Relaxed structures from a DFT study of an adlayer of atomic I on Rh(111)

They can include metastable forms and reference structures, such as a clean host or a free molecule. Learned potentials proposed many of the starting structures, and made any amorphous part.

A slab (I4Rh64), relaxed in rev-vdW-DF2 with the first 32 atoms held:
68
Lattice="10.7803 0 0 -5.3901 9.336 0 0 0 22.5" pbc="T T F"
Rh 0 1.556 6
Rh 2.695 1.556 6
Rh 5.39 1.556 6
Rh 8.085 1.556 6
Rh -1.347 3.89 6
Rh 1.347 3.89 6
Rh 4.043 3.89 6
Rh 6.738 3.89 6
Rh -2.695 6.224 6
Rh 0 6.224 6
Rh 2.695 6.224 6
Rh 5.39 6.224 6
Rh -4.043 8.558 6
Rh -1.348 8.558 6
Rh 1.348 8.558 6
Rh 4.043 8.558 6
Rh 1.347 0.778 8.2
Rh 4.043 0.778 8.2
Rh 6.738 0.778 8.2
Rh 9.433 0.778 8.2
Rh 0 3.112 8.2
Rh 2.695 3.112 8.2
Rh 5.39 3.112 8.2
Rh 8.085 3.112 8.2
Rh -1.347 5.446 8.2
Rh 1.347 5.446 8.2
Rh 4.043 5.446 8.2
Rh 6.738 5.446 8.2
Rh -2.695 7.78 8.2
Rh 0 7.78 8.2
Rh 2.695 7.78 8.2
Rh 5.39 7.78 8.2
Rh 0 0 10.405
Rh 2.692 0.004 10.367
Rh 5.39 0 10.405
Rh 8.082 0.003 10.367
Rh 1.343 2.337 10.364
Rh 4.038 2.335 10.367
Rh 6.733 2.337 10.364
Rh 9.429 2.335 10.367
Rh -2.695 4.668 10.405
Rh -0.003 4.671 10.367
Rh 2.695 4.668 10.405
Rh 5.387 4.671 10.367
Rh -1.352 7.005 10.364
Rh 1.343 7.003 10.367
Rh 4.038 7.005 10.364
Rh 6.734 7.003 10.367
Rh 2.691 1.559 12.526
Rh 8.081 1.559 12.526
Rh -0.004 6.227 12.525
Rh 5.386 6.227 12.526
Rh -0.003 1.529 12.557
Rh 5.387 1.528 12.557
Rh -1.381 3.909 12.558
Rh 1.37 3.906 12.557
Rh 4.01 3.909 12.558
Rh 6.76 3.906 12.557
Rh -2.698 6.197 12.557
Rh 2.692 6.197 12.557
Rh -4.075 8.577 12.558
Rh -1.325 8.574 12.557
Rh 1.315 8.577 12.558
Rh 4.065 8.574 12.557
I -0.012 3.119 14.719
I 5.377 3.119 14.719
I -2.708 7.786 14.719
I 2.683 7.787 14.719

A slab (I4Rh64), relaxed in rev-vdW-DF2 with the first 32 atoms held:
68
Lattice="10.7803 0 0 -5.3901 9.336 0 0 0 22.5" pbc="T T F"
Rh 0 1.556 6
Rh 2.695 1.556 6
Rh 5.39 1.556 6
Rh 8.085 1.556 6
Rh -1.347 3.89 6
Rh 1.347 3.89 6
Rh 4.043 3.89 6
Rh 6.738 3.89 6
Rh -2.695 6.224 6
Rh 0 6.224 6
Rh 2.695 6.224 6
Rh 5.39 6.224 6
Rh -4.043 8.558 6
Rh -1.348 8.558 6
Rh 1.348 8.558 6
Rh 4.043 8.558 6
Rh 1.347 0.778 8.2
Rh 4.043 0.778 8.2
Rh 6.738 0.778 8.2
Rh 9.433 0.778 8.2
Rh 0 3.112 8.2
Rh 2.695 3.112 8.2
Rh 5.39 3.112 8.2
Rh 8.085 3.112 8.2
Rh -1.347 5.446 8.2
Rh 1.347 5.446 8.2
Rh 4.043 5.446 8.2
Rh 6.738 5.446 8.2
Rh -2.695 7.78 8.2
Rh 0 7.78 8.2
Rh 2.695 7.78 8.2
Rh 5.39 7.78 8.2
Rh 2.695 0.002 10.364
Rh 5.39 -0.001 10.406
Rh 8.079 0.002 10.363
Rh 1.349 2.341 10.361
Rh 4.042 2.337 10.364
Rh 6.73 2.338 10.363
Rh 9.423 2.341 10.366
Rh -0.003 4.671 10.364
Rh 2.697 4.671 10.401
Rh 5.386 4.672 10.37
Rh 8.082 4.671 10.403
Rh -1.346 7.001 10.374
Rh 1.337 7.002 10.378
Rh 4.036 7.002 10.362
Rh 6.737 7.001 10.364
Rh 5.389 9.333 10.382
Rh -0.004 1.549 12.508
Rh 2.672 1.566 12.521
Rh 8.099 1.566 12.522
Rh 2.709 6.205 12.55
Rh 5.385 6.227 12.525
Rh 4.068 8.589 12.549
Rh 5.387 1.527 12.556
Rh -1.369 3.868 12.565
Rh 1.361 3.866 12.572
Rh 4.01 3.903 12.56
Rh 6.76 3.9 12.558
Rh -2.717 6.205 12.553
Rh -0.006 6.223 12.566
Rh -4.084 8.593 12.552
Rh -1.331 8.58 12.559
Rh 1.317 8.581 12.56
I 5.381 3.119 14.719
I -0.001 4.577 14.743
I -2.753 7.832 14.715
I 2.727 7.836 14.717

A slab (I5Rh64), relaxed in rev-vdW-DF2 with the first 32 atoms held:
69
Lattice="10.7803 0 0 -5.3901 9.336 0 0 0 22.5" pbc="T T F"
Rh 0 1.556 6
Rh 2.695 1.556 6
Rh 5.39 1.556 6
Rh 8.085 1.556 6
Rh -1.347 3.89 6
Rh 1.347 3.89 6
Rh 4.043 3.89 6
Rh 6.738 3.89 6
Rh -2.695 6.224 6
Rh 0 6.224 6
Rh 2.695 6.224 6
Rh 5.39 6.224 6
Rh -4.043 8.558 6
Rh -1.348 8.558 6
Rh 1.348 8.558 6
Rh 4.043 8.558 6
Rh 1.347 0.778 8.2
Rh 4.043 0.778 8.2
Rh 6.738 0.778 8.2
Rh 9.433 0.778 8.2
Rh 0 3.112 8.2
Rh 2.695 3.112 8.2
Rh 5.39 3.112 8.2
Rh 8.085 3.112 8.2
Rh -1.347 5.446 8.2
Rh 1.347 5.446 8.2
Rh 4.043 5.446 8.2
Rh 6.738 5.446 8.2
Rh -2.695 7.78 8.2
Rh 0 7.78 8.2
Rh 2.695 7.78 8.2
Rh 5.39 7.78 8.2
Rh 2.685 0.004 10.383
Rh 5.388 0.009 10.38
Rh 8.088 -0.001 10.362
Rh 10.773 0.001 10.382
Rh 1.338 2.333 10.361
Rh 4.038 2.33 10.369
Rh 6.737 2.336 10.369
Rh 9.427 2.341 10.391
Rh 0.001 4.668 10.368
Rh 2.693 4.666 10.379
Rh 5.383 4.676 10.379
Rh 8.081 4.667 10.378
Rh -4.038 7.002 10.375
Rh -1.352 7.004 10.36
Rh 1.339 7.005 10.377
Rh 4.043 7.011 10.366
Rh 5.364 1.533 12.55
Rh -0.014 1.56 12.548
Rh -1.359 3.869 12.545
Rh 4.016 3.931 12.544
Rh 6.752 3.898 12.542
Rh 0.037 6.245 12.547
Rh 2.681 6.219 12.508
Rh -1.345 8.569 12.518
Rh 2.694 1.531 12.561
Rh 8.086 1.569 12.557
Rh 1.362 3.902 12.564
Rh -2.704 6.239 12.552
Rh 5.374 6.228 12.556
Rh 1.311 8.546 12.559
Rh -4.022 8.55 12.557
Rh 4.015 8.559 12.568
I 7.954 0.03 14.745
I 1.344 2.289 14.742
I 5.373 3.161 14.711
I -1.248 5.442 14.72
I 6.017 7.407 14.857

A slab (I5Rh64), relaxed in rev-vdW-DF2 with the first 32 atoms held:
69
Lattice="10.7803 0 0 -5.3901 9.336 0 0 0 22.5" pbc="T T F"
Rh 0 1.556 6
Rh 2.695 1.556 6
Rh 5.39 1.556 6
Rh 8.085 1.556 6
Rh -1.347 3.89 6
Rh 1.347 3.89 6
Rh 4.043 3.89 6
Rh 6.738 3.89 6
Rh -2.695 6.224 6
Rh 0 6.224 6
Rh 2.695 6.224 6
Rh 5.39 6.224 6
Rh -4.043 8.558 6
Rh -1.348 8.558 6
Rh 1.348 8.558 6
Rh 4.043 8.558 6
Rh 1.347 0.778 8.2
Rh 4.043 0.778 8.2
Rh 6.738 0.778 8.2
Rh 9.433 0.778 8.2
Rh 0 3.112 8.2
Rh 2.695 3.112 8.2
Rh 5.39 3.112 8.2
Rh 8.085 3.112 8.2
Rh -1.347 5.446 8.2
Rh 1.347 5.446 8.2
Rh 4.043 5.446 8.2
Rh 6.738 5.446 8.2
Rh -2.695 7.78 8.2
Rh 0 7.78 8.2
Rh 2.695 7.78 8.2
Rh 5.39 7.78 8.2
Rh -0.001 0.002 10.37
Rh 2.689 0.007 10.392
Rh 1.343 2.333 10.379
Rh 4.044 2.334 10.368
Rh 6.736 2.332 10.38
Rh 9.426 2.342 10.379
Rh -2.695 4.676 10.366
Rh 0.004 4.668 10.375
Rh 2.691 4.67 10.36
Rh 5.381 4.671 10.377
Rh -4.04 7.002 10.361
Rh -1.355 7.003 10.382
Rh 1.338 7.006 10.383
Rh 4.04 7.011 10.38
Rh -0.01 9.335 10.36
Rh 2.691 9.332 10.369
Rh 2.683 1.535 12.546
Rh 0.014 1.564 12.543
Rh 8.059 1.597 12.544
Rh 4.079 3.911 12.547
Rh 6.723 3.885 12.509
Rh 2.697 6.236 12.519
Rh 4.017 8.535 12.549
Rh -1.361 8.562 12.549
Rh 5.404 1.567 12.564
Rh -1.365 3.895 12.557
Rh 1.338 3.905 12.553
Rh -2.722 6.226 12.566
Rh 0.019 6.217 12.557
Rh 5.354 6.212 12.56
Rh 1.346 8.533 12.562
Rh -4.043 8.57 12.557
I 9.415 0.827 14.712
I 2.799 3.106 14.722
I 6.606 7.03 14.747
I -0.005 9.287 14.743
I -0.713 5.07 14.859

A slab (I5Rh64), relaxed in rev-vdW-DF2 with the first 32 atoms held:
69
Lattice="10.7803 0 0 -5.3901 9.336 0 0 0 22.5" pbc="T T F"
Rh 0 1.556 6
Rh 2.695 1.556 6
Rh 5.39 1.556 6
Rh 8.085 1.556 6
Rh -1.347 3.89 6
Rh 1.347 3.89 6
Rh 4.043 3.89 6
Rh 6.738 3.89 6
Rh -2.695 6.224 6
Rh 0 6.224 6
Rh 2.695 6.224 6
Rh 5.39 6.224 6
Rh -4.043 8.558 6
Rh -1.348 8.558 6
Rh 1.348 8.558 6
Rh 4.043 8.558 6
Rh 1.347 0.778 8.2
Rh 4.043 0.778 8.2
Rh 6.738 0.778 8.2
Rh 9.433 0.778 8.2
Rh 0 3.112 8.2
Rh 2.695 3.112 8.2
Rh 5.39 3.112 8.2
Rh 8.085 3.112 8.2
Rh -1.347 5.446 8.2
Rh 1.347 5.446 8.2
Rh 4.043 5.446 8.2
Rh 6.738 5.446 8.2
Rh -2.695 7.78 8.2
Rh 0 7.78 8.2
Rh 2.695 7.78 8.2
Rh 5.39 7.78 8.2
Rh 2.691 0.003 10.36
Rh 5.394 0.001 10.402
Rh 8.078 0.006 10.375
Rh -1.348 2.343 10.381
Rh 1.343 2.33 10.372
Rh 4.038 2.331 10.375
Rh 6.738 2.332 10.378
Rh -0.006 4.672 10.362
Rh 2.7 4.665 10.376
Rh 5.388 4.669 10.358
Rh 8.082 4.669 10.381
Rh -4.041 7.005 10.382
Rh -1.35 7.012 10.369
Rh 1.34 7.001 10.373
Rh 4.04 7.009 10.358
Rh 5.381 9.328 10.389
Rh 1.36 3.89 12.511
Rh 6.744 3.915 12.54
Rh -2.736 6.24 12.545
Rh 0.014 6.239 12.539
Rh 2.688 6.176 12.533
Rh 5.392 6.232 12.521
Rh 5.404 1.536 12.555
Rh 0.006 1.571 12.559
Rh 2.673 1.579 12.552
Rh 8.082 1.56 12.569
Rh -1.337 3.885 12.566
Rh 4.003 3.911 12.552
Rh -4.064 8.546 12.563
Rh 4.061 8.533 12.551
Rh -1.345 8.575 12.571
Rh 1.319 8.567 12.564
I 2.637 0.066 14.745
I 5.387 3.198 14.716
I -1.344 5.673 14.745
I 2.641 7.605 14.725
I 9.482 1.772 14.851

A slab (I5Rh64), relaxed in rev-vdW-DF2 with the first 32 atoms held:
69
Lattice="10.7803 0 0 -5.3901 9.336 0 0 0 22.5" pbc="T T F"
Rh 0 1.556 6
Rh 2.695 1.556 6
Rh 5.39 1.556 6
Rh 8.085 1.556 6
Rh -1.347 3.89 6
Rh 1.347 3.89 6
Rh 4.043 3.89 6
Rh 6.738 3.89 6
Rh -2.695 6.224 6
Rh 0 6.224 6
Rh 2.695 6.224 6
Rh 5.39 6.224 6
Rh -4.043 8.558 6
Rh -1.348 8.558 6
Rh 1.348 8.558 6
Rh 4.043 8.558 6
Rh 1.347 0.778 8.2
Rh 4.043 0.778 8.2
Rh 6.738 0.778 8.2
Rh 9.433 0.778 8.2
Rh 0 3.112 8.2
Rh 2.695 3.112 8.2
Rh 5.39 3.112 8.2
Rh 8.085 3.112 8.2
Rh -1.347 5.446 8.2
Rh 1.347 5.446 8.2
Rh 4.043 5.446 8.2
Rh 6.738 5.446 8.2
Rh -2.695 7.78 8.2
Rh 0 7.78 8.2
Rh 2.695 7.78 8.2
Rh 5.39 7.78 8.2
Rh 5.388 0.001 10.358
Rh 8.082 0.001 10.38
Rh 10.774 0.004 10.362
Rh -1.35 2.344 10.369
Rh 1.339 2.333 10.373
Rh 4.04 2.341 10.358
Rh 6.74 2.337 10.383
Rh 0.004 4.669 10.402
Rh 2.688 4.674 10.375
Rh 5.381 4.66 10.389
Rh 8.081 4.671 10.36
Rh -1.352 6.999 10.375
Rh 1.348 7 10.378
Rh 4.043 7.011 10.381
Rh 6.733 6.998 10.372
Rh -2.691 9.332 10.376
Rh 2.688 1.508 12.533
Rh 0.015 1.57 12.54
Rh 5.392 1.565 12.521
Rh 8.044 1.571 12.544
Rh -4.03 8.558 12.511
Rh 1.354 8.584 12.539
Rh -1.345 3.906 12.571
Rh 1.319 3.898 12.563
Rh 4.061 3.865 12.551
Rh 6.717 3.878 12.563
Rh -2.718 6.247 12.552
Rh 0.014 6.204 12.555
Rh 2.692 6.229 12.569
Rh 5.396 6.24 12.559
Rh -1.387 8.579 12.551
Rh 4.053 8.553 12.564
I 9.434 1.004 14.744
I 2.643 2.939 14.724
I 8.028 4.733 14.745
I -0.003 7.864 14.716
I 4.093 6.446 14.851

A slab (I7Rh64), relaxed in rev-vdW-DF2 with the first 32 atoms held:
71
Lattice="10.7803 0 0 -5.3901 9.336 0 0 0 22.5" pbc="T T F"
Rh 0 1.556 6
Rh 2.695 1.556 6
Rh 5.39 1.556 6
Rh 8.085 1.556 6
Rh -1.347 3.89 6
Rh 1.347 3.89 6
Rh 4.043 3.89 6
Rh 6.738 3.89 6
Rh -2.695 6.224 6
Rh 0 6.224 6
Rh 2.695 6.224 6
Rh 5.39 6.224 6
Rh -4.043 8.558 6
Rh -1.348 8.558 6
Rh 1.348 8.558 6
Rh 4.043 8.558 6
Rh 1.347 0.778 8.2
Rh 4.043 0.778 8.2
Rh 6.738 0.778 8.2
Rh 9.433 0.778 8.2
Rh 0 3.112 8.2
Rh 2.695 3.112 8.2
Rh 5.39 3.112 8.2
Rh 8.085 3.112 8.2
Rh -1.347 5.446 8.2
Rh 1.347 5.446 8.2
Rh 4.043 5.446 8.2
Rh 6.738 5.446 8.2
Rh -2.695 7.78 8.2
Rh 0 7.78 8.2
Rh 2.695 7.78 8.2
Rh 5.39 7.78 8.2
Rh 2.691 0.003 10.375
Rh 5.384 0.011 10.372
Rh 10.773 0.001 10.371
Rh -1.349 2.336 10.373
Rh 1.336 2.33 10.372
Rh 4.038 2.341 10.37
Rh 6.729 2.332 10.371
Rh -2.698 4.674 10.371
Rh 0.009 4.671 10.369
Rh 2.698 4.676 10.398
Rh 5.379 4.679 10.37
Rh -4.04 7 10.369
Rh -1.347 7.001 10.373
Rh 1.345 6.996 10.401
Rh 4.032 7.008 10.395
Rh 2.687 9.327 10.368
Rh 2.702 1.538 12.535
Rh 8.057 1.576 12.521
Rh -1.354 3.865 12.522
Rh 4.047 3.922 12.544
Rh 6.761 3.907 12.518
Rh 0.016 6.202 12.546
Rh 4.005 8.549 12.539
Rh -4.037 8.58 12.527
Rh -1.375 8.559 12.525
Rh 5.392 1.547 12.575
Rh 0.005 1.568 12.582
Rh 1.363 3.886 12.555
Rh -2.715 6.229 12.578
Rh 5.381 6.246 12.556
Rh 1.327 8.55 12.564
Rh 2.693 6.226 12.652
I 9.066 0.712 14.764
I 1.769 2.425 14.803
I 5.524 3.478 14.772
I -1.087 5.135 14.787
I 6.476 7.318 14.799
I -0.147 8.936 14.798
I 2.695 6.236 15.277

A slab (I7Rh64), relaxed in rev-vdW-DF2 with the first 32 atoms held:
71
Lattice="10.7803 0 0 -5.3901 9.336 0 0 0 22.5" pbc="T T F"
Rh 0 1.556 6
Rh 2.695 1.556 6
Rh 5.39 1.556 6
Rh 8.085 1.556 6
Rh -1.347 3.89 6
Rh 1.347 3.89 6
Rh 4.043 3.89 6
Rh 6.738 3.89 6
Rh -2.695 6.224 6
Rh 0 6.224 6
Rh 2.695 6.224 6
Rh 5.39 6.224 6
Rh -4.043 8.558 6
Rh -1.348 8.558 6
Rh 1.348 8.558 6
Rh 4.043 8.558 6
Rh 1.347 0.778 8.2
Rh 4.043 0.778 8.2
Rh 6.738 0.778 8.2
Rh 9.433 0.778 8.2
Rh 0 3.112 8.2
Rh 2.695 3.112 8.2
Rh 5.39 3.112 8.2
Rh 8.085 3.112 8.2
Rh -1.347 5.446 8.2
Rh 1.347 5.446 8.2
Rh 4.043 5.446 8.2
Rh 6.738 5.446 8.2
Rh -2.695 7.78 8.2
Rh 0 7.78 8.2
Rh 2.695 7.78 8.2
Rh 5.39 7.78 8.2
Rh 0.002 0.005 10.374
Rh 5.385 -0.001 10.39
Rh 8.083 0.003 10.358
Rh -1.352 2.344 10.397
Rh 1.339 2.34 10.374
Rh 4.034 2.324 10.368
Rh 6.74 2.334 10.37
Rh -0.016 4.67 10.385
Rh 2.69 4.667 10.363
Rh 5.388 4.67 10.363
Rh 8.08 4.667 10.398
Rh -4.042 7.011 10.359
Rh -1.344 6.995 10.403
Rh 1.337 7.008 10.366
Rh 4.037 7.005 10.368
Rh -2.693 9.327 10.392
Rh 5.369 1.528 12.536
Rh -0.006 1.575 12.542
Rh 8.095 1.564 12.549
Rh 1.346 3.882 12.544
Rh 4.019 3.901 12.527
Rh 6.745 3.892 12.545
Rh 2.724 6.235 12.515
Rh 5.356 6.216 12.525
Rh -4.045 8.545 12.55
Rh 4.046 8.545 12.537
Rh 2.692 1.558 12.551
Rh -1.373 3.896 12.636
Rh -2.698 6.224 12.57
Rh -0.021 6.236 12.557
Rh -1.333 8.551 12.628
Rh 1.341 8.569 12.56
I 8.207 0.004 14.728
I 5.28 3.111 14.7
I 1.492 5.527 14.697
I 6.558 6.919 14.721
I 1.339 1.538 14.82
I -1.703 3.905 15.246
I -1.006 8.553 15.239

A slab (I7Rh64), relaxed in rev-vdW-DF2 with the first 32 atoms held:
71
Lattice="10.7803 0 0 -5.3901 9.336 0 0 0 22.5" pbc="T T F"
Rh 0 1.556 6
Rh 2.695 1.556 6
Rh 5.39 1.556 6
Rh 8.085 1.556 6
Rh -1.347 3.89 6
Rh 1.347 3.89 6
Rh 4.043 3.89 6
Rh 6.738 3.89 6
Rh -2.695 6.224 6
Rh 0 6.224 6
Rh 2.695 6.224 6
Rh 5.39 6.224 6
Rh -4.043 8.558 6
Rh -1.348 8.558 6
Rh 1.348 8.558 6
Rh 4.043 8.558 6
Rh 1.347 0.778 8.2
Rh 4.043 0.778 8.2
Rh 6.738 0.778 8.2
Rh 9.433 0.778 8.2
Rh 0 3.112 8.2
Rh 2.695 3.112 8.2
Rh 5.39 3.112 8.2
Rh 8.085 3.112 8.2
Rh -1.347 5.446 8.2
Rh 1.347 5.446 8.2
Rh 4.043 5.446 8.2
Rh 6.738 5.446 8.2
Rh -2.695 7.78 8.2
Rh 0 7.78 8.2
Rh 2.695 7.78 8.2
Rh 5.39 7.78 8.2
Rh 2.689 -0.001 10.363
Rh 5.388 0.002 10.363
Rh 8.08 0 10.398
Rh 10.765 0.002 10.385
Rh 1.337 2.34 10.366
Rh 4.036 2.338 10.368
Rh 6.738 2.343 10.359
Rh 9.435 2.327 10.403
Rh -0.006 4.668 10.39
Rh 2.693 4.671 10.359
Rh 5.392 4.674 10.374
Rh 8.087 4.66 10.392
Rh -1.356 6.991 10.368
Rh 1.35 7.002 10.37
Rh 4.038 7.012 10.397
Rh 6.729 7.008 10.374
Rh 5.356 1.548 12.525
Rh 2.724 1.567 12.515
Rh 4.046 3.877 12.537
Rh -0.022 6.196 12.536
Rh 5.385 6.242 12.543
Rh -4.044 8.55 12.544
Rh -1.372 8.569 12.527
Rh 1.354 8.56 12.546
Rh -0.021 1.568 12.556
Rh 8.082 1.557 12.569
Rh -1.333 3.884 12.629
Rh 1.341 3.9 12.56
Rh 6.736 3.877 12.55
Rh -2.697 6.226 12.551
Rh 2.705 6.231 12.55
Rh 4.018 8.565 12.636
I 1.491 0.857 14.697
I 6.56 2.249 14.722
I 2.816 4.669 14.729
I -0.112 7.779 14.7
I 6.731 6.205 14.819
I -1.003 3.887 15.24
I 3.684 8.567 15.245

A slab (I7Rh64), relaxed in rev-vdW-DF2 with the first 32 atoms held:
71
Lattice="10.7803 0 0 -5.3901 9.336 0 0 0 22.5" pbc="T T F"
Rh 0 1.556 6
Rh 2.695 1.556 6
Rh 5.39 1.556 6
Rh 8.085 1.556 6
Rh -1.347 3.89 6
Rh 1.347 3.89 6
Rh 4.043 3.89 6
Rh 6.738 3.89 6
Rh -2.695 6.224 6
Rh 0 6.224 6
Rh 2.695 6.224 6
Rh 5.39 6.224 6
Rh -4.043 8.558 6
Rh -1.348 8.558 6
Rh 1.348 8.558 6
Rh 4.043 8.558 6
Rh 1.347 0.778 8.2
Rh 4.043 0.778 8.2
Rh 6.738 0.778 8.2
Rh 9.433 0.778 8.2
Rh 0 3.112 8.2
Rh 2.695 3.112 8.2
Rh 5.39 3.112 8.2
Rh 8.085 3.112 8.2
Rh -1.347 5.446 8.2
Rh 1.347 5.446 8.2
Rh 4.043 5.446 8.2
Rh 6.738 5.446 8.2
Rh -2.695 7.78 8.2
Rh 0 7.78 8.2
Rh 2.695 7.78 8.2
Rh 5.39 7.78 8.2
Rh 0.004 0.005 10.375
Rh 5.387 0.001 10.363
Rh 8.082 0 10.37
Rh -1.343 2.336 10.359
Rh 1.338 2.346 10.388
Rh 4.025 2.339 10.372
Rh 6.733 2.339 10.362
Rh -0.008 4.677 10.407
Rh 2.689 4.672 10.392
Rh 5.39 4.675 10.37
Rh 8.079 4.668 10.398
Rh -4.042 7.003 10.399
Rh -1.358 6.994 10.387
Rh 1.344 6.996 10.363
Rh 4.042 7.006 10.359
Rh -2.694 9.333 10.371
Rh 5.383 1.534 12.528
Rh 8.057 1.538 12.527
Rh 2.689 1.56 12.548
Rh 4.004 3.892 12.539
Rh 6.737 3.902 12.541
Rh -4.031 8.554 12.544
Rh -1.36 8.569 12.541
Rh 1.369 8.585 12.517
Rh 4.032 8.578 12.53
Rh -0.017 1.572 12.553
Rh -1.358 3.898 12.566
Rh 1.343 3.906 12.623
Rh -2.704 6.211 12.631
Rh 0 6.21 12.559
Rh 2.701 6.221 12.555
Rh 5.397 6.237 12.559
I 9.266 2.229 14.723
I 5.325 3.029 14.701
I 4.1 7.119 14.728
I 0.126 7.891 14.698
I 1.982 0.413 14.829
I 1.495 4.23 15.228
I -2.875 5.927 15.239

A slab (I8Rh64), relaxed in rev-vdW-DF2 with the first 32 atoms held:
72
Lattice="10.7803 0 0 -5.3901 9.336 0 0 0 22.5" pbc="T T F"
Rh 0 1.556 6
Rh 2.695 1.556 6
Rh 5.39 1.556 6
Rh 8.085 1.556 6
Rh -1.347 3.89 6
Rh 1.347 3.89 6
Rh 4.043 3.89 6
Rh 6.738 3.89 6
Rh -2.695 6.224 6
Rh 0 6.224 6
Rh 2.695 6.224 6
Rh 5.39 6.224 6
Rh -4.043 8.558 6
Rh -1.348 8.558 6
Rh 1.348 8.558 6
Rh 4.043 8.558 6
Rh 1.347 0.778 8.2
Rh 4.043 0.778 8.2
Rh 6.738 0.778 8.2
Rh 9.433 0.778 8.2
Rh 0 3.112 8.2
Rh 2.695 3.112 8.2
Rh 5.39 3.112 8.2
Rh 8.085 3.112 8.2
Rh -1.347 5.446 8.2
Rh 1.347 5.446 8.2
Rh 4.043 5.446 8.2
Rh 6.738 5.446 8.2
Rh -2.695 7.78 8.2
Rh 0 7.78 8.2
Rh 2.695 7.78 8.2
Rh 5.39 7.78 8.2
Rh -0.002 0.013 10.381
Rh 2.686 0.005 10.39
Rh 1.335 2.329 10.381
Rh 4.046 2.332 10.37
Rh 6.736 2.347 10.381
Rh 9.423 2.34 10.39
Rh 0.003 4.666 10.369
Rh 2.693 4.681 10.381
Rh 5.381 4.673 10.39
Rh 8.073 4.663 10.381
Rh -4.039 7 10.369
Rh -1.349 7.015 10.381
Rh 1.338 7.008 10.39
Rh 4.03 6.997 10.381
Rh -0.012 9.331 10.381
Rh 2.698 9.334 10.369
Rh 2.675 1.532 12.539
Rh 5.372 1.566 12.528
Rh 8.096 1.585 12.539
Rh -1.367 3.866 12.538
Rh 1.33 3.9 12.528
Rh 4.053 3.919 12.538
Rh -2.713 6.234 12.528
Rh 5.371 6.201 12.538
Rh 0.01 6.253 12.538
Rh 1.328 8.534 12.538
Rh -4.032 8.587 12.539
Rh 4.025 8.568 12.528
Rh -0.048 1.584 12.665
Rh 6.689 3.918 12.665
Rh 2.647 6.252 12.665
Rh -1.396 8.586 12.665
I 6.771 0.759 14.631
I 2.729 3.093 14.631
I -1.314 5.427 14.631
I 5.424 7.761 14.631
I -0.425 1.802 15.314
I 6.313 4.135 15.314
I 2.27 6.469 15.314
I -1.773 8.804 15.314

A slab (I8Rh64), relaxed in rev-vdW-DF2 with the first 32 atoms held:
72
Lattice="10.7803 0 0 -5.3901 9.336 0 0 0 22.5" pbc="T T F"
Rh 0 1.556 6
Rh 2.695 1.556 6
Rh 5.39 1.556 6
Rh 8.085 1.556 6
Rh -1.347 3.89 6
Rh 1.347 3.89 6
Rh 4.043 3.89 6
Rh 6.738 3.89 6
Rh -2.695 6.224 6
Rh 0 6.224 6
Rh 2.695 6.224 6
Rh 5.39 6.224 6
Rh -4.043 8.558 6
Rh -1.348 8.558 6
Rh 1.348 8.558 6
Rh 4.043 8.558 6
Rh 1.347 0.778 8.2
Rh 4.043 0.778 8.2
Rh 6.738 0.778 8.2
Rh 9.433 0.778 8.2
Rh 0 3.112 8.2
Rh 2.695 3.112 8.2
Rh 5.39 3.112 8.2
Rh 8.085 3.112 8.2
Rh -1.347 5.446 8.2
Rh 1.347 5.446 8.2
Rh 4.043 5.446 8.2
Rh 6.738 5.446 8.2
Rh -2.695 7.78 8.2
Rh 0 7.78 8.2
Rh 2.695 7.78 8.2
Rh 5.39 7.78 8.2
Rh 10.778 0.001 10.349
Rh 6.736 2.335 10.349
Rh 2.693 4.669 10.349
Rh -1.35 7.003 10.349
Rh 2.695 0.003 10.385
Rh -1.347 2.337 10.385
Rh 1.356 2.329 10.4
Rh 4.04 2.333 10.385
Rh -2.687 4.663 10.4
Rh -0.002 4.667 10.385
Rh 5.39 4.671 10.385
Rh 1.347 7.005 10.385
Rh 4.051 6.997 10.4
Rh 6.735 7 10.385
Rh 0.009 9.331 10.4
Rh 2.693 9.334 10.385
Rh 5.367 1.545 12.538
Rh -0.002 1.581 12.537
Rh 8.068 1.566 12.534
Rh 1.325 3.879 12.538
Rh 4.025 3.9 12.534
Rh 6.736 3.915 12.537
Rh -2.718 6.213 12.538
Rh -0.018 6.234 12.534
Rh 2.693 6.249 12.537
Rh 4.02 8.547 12.538
Rh -4.06 8.568 12.534
Rh -1.349 8.583 12.537
Rh 2.719 1.542 12.663
Rh -1.324 3.876 12.663
Rh 5.414 6.21 12.663
Rh 1.371 8.544 12.663
I 10.692 0.052 14.643
I 6.649 2.385 14.643
I 2.606 4.72 14.643
I -1.436 7.054 14.643
I 3.069 1.341 15.322
I -0.974 3.675 15.322
I 5.764 6.009 15.322
I 1.721 8.343 15.322
